Relaxed crystal structures

Ra4Co3O10 (P21/c), relaxed in r2SCAN:
{"group": "P2_1/c", "cell": {"a": 7.286, "b": 12.781, "c": 5.784, "beta": 113.49}, "sites": [["Ra", "4e", 0.0806, 0.1412, 0.5375], ["Ra", "4e", 0.4956, 0.1121, 0.2464], ["Co", "2a", 0, 0, 0], ["Co", "4e", 0.2385, 0.6505, 0.6139], ["O", "4e", 0.0601, 0.1423, 0.0279], ["O", "4e", 0.1975, 0.5367, 0.8098], ["O", "4e", 0.2023, 0.5399, 0.3861], ["O", "4e", 0.2245, 0.7454, 0.8896], ["O", "4e", 0.4937, 0.1438, 0.7416]]}

Ca4Co3O10 (P21/c), relaxed in r2SCAN:
{"group": "P2_1/c", "cell": {"a": 6.457, "b": 12.141, "c": 5.207, "beta": 111.97}, "sites": [["Ca", "4e", 0.0643, 0.1404, 0.5117], ["Ca", "4e", 0.4684, 0.0928, 0.2244], ["Co", "2a", 0, 0, 0], ["Co", "4e", 0.2637, 0.6539, 0.6721], ["O", "4e", 0.0753, 0.1525, -0.0023], ["O", "4e", 0.2031, 0.5246, 0.8449], ["O", "4e", 0.2241, 0.5516, 0.3864], ["O", "4e", 0.2674, 0.7201, 1.0022], ["O", "4e", 0.4452, 0.1324, 0.6902]]}

Sr4Ir3O10 (P21/c), relaxed in r2SCAN:
{"group": "P2_1/c", "cell": {"a": 6.966, "b": 12.928, "c": 5.541, "beta": 112.32}, "sites": [["Sr", "4e", 0.0854, 0.1348, 0.5314], ["Sr", "4e", 0.4775, 0.1114, 0.2316], ["Ir", "2a", 0, 0, 0], ["Ir", "4e", 0.2466, 0.6511, 0.6454], ["O", "4e", 0.0814, 0.1526, 0.0146], ["O", "4e", 0.2408, 0.5179, 0.8471], ["O", "4e", 0.2157, 0.5446, 0.3547], ["O", "4e", 0.235, 0.7181, 0.9634], ["O", "4e", 0.4539, 0.157, 0.7188]]}

Ca4Ir3O10 (P21/c), relaxed in r2SCAN:
{"group": "P2_1/c", "cell": {"a": 6.641, "b": 13.068, "c": 5.256, "beta": 111.55}, "sites": [["Ca", "4e", 0.099, 0.1287, 0.5446], ["Ca", "4e", 0.482, 0.1223, 0.2463], ["Ir", "2a", 0, 0, 0], ["Ir", "4e", 0.2429, 0.6524, 0.6351], ["O", "4e", 0.0945, 0.1488, 0.0275], ["O", "4e", 0.2722, 0.514, 0.8347], ["O", "4e", 0.2031, 0.5503, 0.3184], ["O", "4e", 0.2169, 0.7123, 0.9692], ["O", "4e", 0.4447, 0.1688, 0.722]]}
